Relaxed surfaces of Zn3Ta2O8 (C2/c)

Miller indices refer to the conventional cell with roughly a = 8.9 Å, b = 8.4 Å, c = 9.5 Å, beta = 116.1°. A slab's termination, or an adsorbate's site, needn't be the most stable one. Unless it was free, the lattice is the bulk crystal's, which may come from another functional.

A (110) slab (32 O, 8 Ta and 12 Zn atoms), relaxed in r2SCAN:
52
Lattice="6.1099 0 0 3.033 9.0086 0 0 0 25.6145" pbc="T T F"
O 5.312 2.725 7.496
O 2.026 2.269 7.562
Zn 4.831 7.952 8.138
O 6.578 8.54 8.108
O 0.27 0.001 8.221
Zn 3.653 2.756 8.307
Ta 6.627 1.981 8.536
O 4.819 6.124 8.787
Zn 6.549 5.372 8.949
O 8.119 6.418 9.043
Ta 7.825 8.415 9.455
O 6.707 3.655 9.668
O 3.351 3.896 9.869
O 5.002 1.297 9.955
O 1.676 1.53 10.312
Ta 3.576 5.809 10.273
O 3.343 7.756 10.659
O 6.596 8.024 10.902
Ta 1.869 3.246 11.254
Zn 4.842 8.848 11.263
O 2.039 5.245 11.546
Zn 4.983 1.984 11.748
O 4.878 5.701 11.656
Zn 6.752 6.485 12.06
O 3.226 2.584 12.392
O 6.488 3.049 12.423
O 1.693 0.112 13.191
O 4.954 0.577 13.223
Zn 4.461 5.685 13.555
Zn 3.198 1.177 13.867
O 6.336 6.47 13.959
O 3.064 6.925 14.069
Zn 6.372 3.322 14.352
Ta 3.234 8.924 14.36
O 4.617 4.147 14.712
O 1.761 4.414 14.955
O 6.504 1.631 15.303
Ta 7.638 6.361 15.341
O 3.179 1.864 15.66
O 7.863 8.274 15.746
O 4.506 8.515 15.947
Ta 3.389 3.755 16.16
O 3.094 5.753 16.571
Zn 4.664 6.798 16.666
O 6.394 6.046 16.828
Ta 1.553 1.181 17.078
Zn 4.527 0.406 17.308
O 1.8 3.161 17.393
O 4.636 3.631 17.506
Zn 6.382 4.218 17.477
O 2.868 0.437 18.119
O 6.155 0.893 18.052

A (111) slab (48 O, 12 Ta and 18 Zn atoms), relaxed in r2SCAN:
78
Lattice="6.1099 0 0 -2.7561 12.3895 0 0 0 27.4095" pbc="T T F"
O 0.759 0.489 7.648
Zn 0.496 2.336 7.844
O 4.943 3.229 8.105
O 3.447 0.725 8.219
Zn 4.868 5.215 8.376
O 2.046 3.249 8.482
O 0.531 5.593 8.514
O 3.254 5.96 8.864
Ta -0.931 12.216 9.013
O -1.218 8.103 9.176
O 0.223 10.679 9.155
Zn 2.07 10.777 9.226
Ta 3.726 2.28 9.255
O 2.123 8.769 9.45
Ta 1.72 4.855 9.71
O -2.395 11.274 9.893
Zn 0.281 8.802 10.021
Ta 3.426 7.566 10.106
O 2.084 1.185 10.314
O 4.966 1.558 10.501
O 3.347 3.787 10.533
O 0.474 3.954 10.884
O 1.964 6.309 11.023
Zn 0.701 2.105 11.318
O 4.68 6.412 11.403
Zn 4.819 4.482 11.587
Zn 3.604 10.568 11.732
O 3.63 8.638 11.784
O 0.223 8.783 12.012
Zn 4.465 0.764 12.214
O 1.784 11.194 12.204
O -1.043 11.344 12.701
O 0.19 1.217 12.949
Zn 1.922 6.099 12.923
Ta -1.209 7.527 13.008
O 3.008 1.547 13.18
Ta 0.552 10.215 13.301
O 4.708 3.845 13.434
O 1.868 4.219 13.703
O 0.158 6.417 13.706
O 3.428 6.792 13.975
Ta 1.474 0.422 14.108
O -0.981 9.089 14.23
Ta 3.236 3.109 14.402
Zn 0.104 4.537 14.486
O 1.837 9.419 14.46
O 0.313 11.682 14.709
Zn 3.671 9.872 15.196
O -2.514 11.832 15.206
O 1.804 1.853 15.397
O 4.506 1.998 15.626
Zn 4.533 0.068 15.678
Zn 3.318 6.154 15.823
O 3.456 4.225 16.006
Zn 1.325 8.531 16.092
O 0.063 4.327 16.386
O 1.552 6.682 16.525
O -1.32 6.849 16.877
O 3.17 9.079 16.909
O -0.057 9.451 17.095
Ta 4.71 3.071 17.303
Zn 1.746 1.834 17.389
O 1.666 11.752 17.516
Ta 0.307 5.782 17.7
O -0.096 1.867 17.96
O 3.244 2.533 18.233
Ta -1.699 8.356 18.155
Zn 3.31 12.248 18.184
O -0.952 12.347 18.255
Ta 0.201 10.81 18.396
O 4.883 4.676 18.546
O 1.495 5.044 18.895
O -0.02 7.387 18.927
Zn 3.268 5.422 19.034
O -1.421 9.912 19.19
O 3.194 7.407 19.304
Zn 1.53 8.3 19.566
O 1.268 10.148 19.761

A (010) slab (48 O, 12 Ta and 18 Zn atoms), relaxed in r2SCAN:
78
Lattice="8.8647 0 0 4.1809 8.5366 0 0 0 27.1474" pbc="T T F"
O 4.903 0.667 7.939
O 6.052 3.602 7.939
Zn 9.951 4.745 8.047
O 8.242 5.439 8.034
O 6.894 7.366 8.034
Zn 5.185 8.06 8.047
O 4.656 6.143 8.226
O 10.48 6.662 8.226
O 8.747 0.884 8.433
O 2.209 3.385 8.433
Ta 6.353 5.28 8.531
Ta 8.783 7.525 8.531
Zn 5.478 2.134 8.997
Zn 3.136 6.402 9.412
Ta 8.602 1.17 10.26
Ta 2.353 3.098 10.26
O 1.938 1.192 10.36
O 6.716 1.313 10.391
O 4.239 2.956 10.391
O 9.018 3.076 10.36
O 6.429 5.081 10.377
O 8.707 7.724 10.377
O 11.086 5.112 10.587
O 4.05 7.692 10.587
Zn 3.033 0.01 11.386
Zn 7.922 4.258 11.386
Zn 5.879 0.113 11.667
Zn 5.077 4.155 11.667
O 8.918 0.91 12.318
O 2.037 3.358 12.318
O 8.884 5.499 12.523
O 6.252 7.306 12.523
Ta 10.782 5.341 12.612
O 4.037 5.509 12.557
O 11.099 7.296 12.557
Ta 4.354 7.464 12.612
O 4.36 0.783 12.656
O 6.595 3.485 12.656
Zn 1.045 2.134 13.46
Zn 7.568 6.402 13.688
Ta 4.259 1.073 14.535
Ta 6.696 3.195 14.535
O 10.883 5.052 14.492
O 4.254 7.753 14.492
O 2.361 1.231 14.624
O 6.379 1.241 14.591
O 4.576 3.027 14.591
O 8.594 3.037 14.624
O 6.576 5.179 14.829
O 8.56 7.626 14.829
Zn 3.537 4.381 15.481
Zn 11.599 8.424 15.481
Zn 9.556 4.279 15.762
Zn 5.58 8.526 15.762
O 4.563 0.844 16.561
O 6.392 3.424 16.561
O 8.771 0.813 16.771
O 2.185 3.456 16.771
O 8.46 5.46 16.787
O 4.374 5.581 16.756
O 10.762 7.224 16.756
O 6.676 7.345 16.787
Ta 6.26 5.438 16.888
Ta 8.876 7.367 16.888
Zn 5.478 2.134 17.735
Zn 3.136 6.402 18.151
Ta 8.695 1.012 18.617
Ta 2.26 3.256 18.617
O 6.405 5.152 18.714
O 8.731 7.653 18.714
O 6.998 1.875 18.921
O 3.957 2.393 18.921
Zn 3.429 0.476 19.1
O 1.719 1.171 19.113
O 9.236 3.097 19.113
Zn 7.527 3.792 19.1
O 2.561 4.935 19.208
O 12.575 7.87 19.208

A (22-1) slab (64 O, 16 Ta and 24 Zn atoms), relaxed in r2SCAN:
104
Lattice="6.1099 0 0 -0.3648 17.0768 0 0 0 28.6044" pbc="T T F"
O 5.136 3.717 7.381
O 4.792 7.254 7.55
O 1.871 3.287 7.635
Zn 0.473 6.942 7.817
O 2.046 7.908 7.76
Zn 3.509 3.905 8.258
Ta 0.349 3.444 8.609
Ta 3.479 7.381 8.812
O 3.32 0.939 9.027
O 0.049 1.469 9.03
O 0.505 5.414 9.037
Zn 1.566 0.429 9.268
O 3.221 5.576 9.321
O 4.702 3.273 10.132
O 4.541 8.318 10.164
Ta 4.553 1.314 10.342
O 1.852 7.481 10.418
O 1.365 3.601 10.489
O 1.641 12.301 10.505
O 1.16 16.024 10.527
Zn 0.309 8.491 10.634
O 4.471 16.366 10.635
O 4.503 11.924 10.746
Ta 1.582 5.546 10.776
Zn 2.895 15.369 10.911
Zn 0.016 12.647 11.348
Zn 4.675 4.509 11.609
O 0.016 1.109 11.738
Ta 2.979 12.009 11.734
O 3.292 1.44 11.821
Zn 1.536 2.318 11.923
O 0.033 5.82 11.856
Zn 4.064 8.8 12.008
Ta -0.098 16.22 12.015
O 2.928 5.274 12.072
O -0.109 9.539 12.177
O 2.681 10.096 12.169
O 3.019 13.995 12.173
O 5.776 14.297 12.336
O 1.244 11.901 13.288
O 4.44 16.159 13.385
O 1.178 16.616 13.368
Zn 3.416 0.428 13.464
O 4.674 3.694 13.464
O 1.412 3.243 13.642
Zn -0.093 6.744 13.608
O 4.268 7.63 13.579
Ta 1.124 9.962 13.582
O 4.056 12.255 13.577
O 1.443 7.939 13.742
Ta 4.233 14.207 13.829
Zn 2.923 4.466 13.922
Zn 1.218 13.229 14.683
Ta 6.018 3.488 14.775
O 2.698 9.756 14.863
O 0.084 5.44 15.028
Ta 3.017 7.733 15.022
O -0.127 10.065 15.026
Zn 4.234 10.951 14.996
O 2.729 14.452 14.962
Zn 1.089 0.19 15.141
O 5.577 14.002 15.14
O 2.963 1.079 15.237
O 5.811 1.536 15.219
O 2.897 5.794 15.316
O 4.475 3.399 16.268
O 1.122 3.7 16.431
O 1.46 7.599 16.435
O 4.25 8.156 16.427
O 1.213 12.422 16.532
Ta 4.239 1.475 16.589
Zn 0.077 8.895 16.596
O 4.108 11.875 16.749
Zn 2.605 15.377 16.681
O 0.849 16.255 16.783
Ta 1.162 5.686 16.87
O 4.125 16.586 16.867
Zn 5.576 13.186 16.995
Zn 4.125 5.048 17.257
Zn 1.245 2.327 17.693
Ta 2.559 12.15 17.828
O 5.747 5.771 17.858
O 5.78 1.329 17.97
Zn 3.832 9.204 17.971
O 2.98 1.671 18.077
O 2.5 5.394 18.1
O 2.776 14.094 18.115
O 2.289 10.214 18.187
Ta 5.698 16.381 18.263
O 5.71 9.377 18.441
O 5.549 14.422 18.473
Zn 2.94 0.189 19.336
O 0.92 12.119 19.283
O 3.636 12.282 19.568
O 4.092 16.226 19.575
O 0.821 16.757 19.577
Ta 0.662 10.314 19.793
Ta 3.792 14.251 19.996
Zn 0.632 13.79 20.347
O 2.095 9.787 20.844
Zn 3.668 10.754 20.788
O 2.27 14.408 20.97
O 5.459 10.442 21.054
O 5.115 13.978 21.223
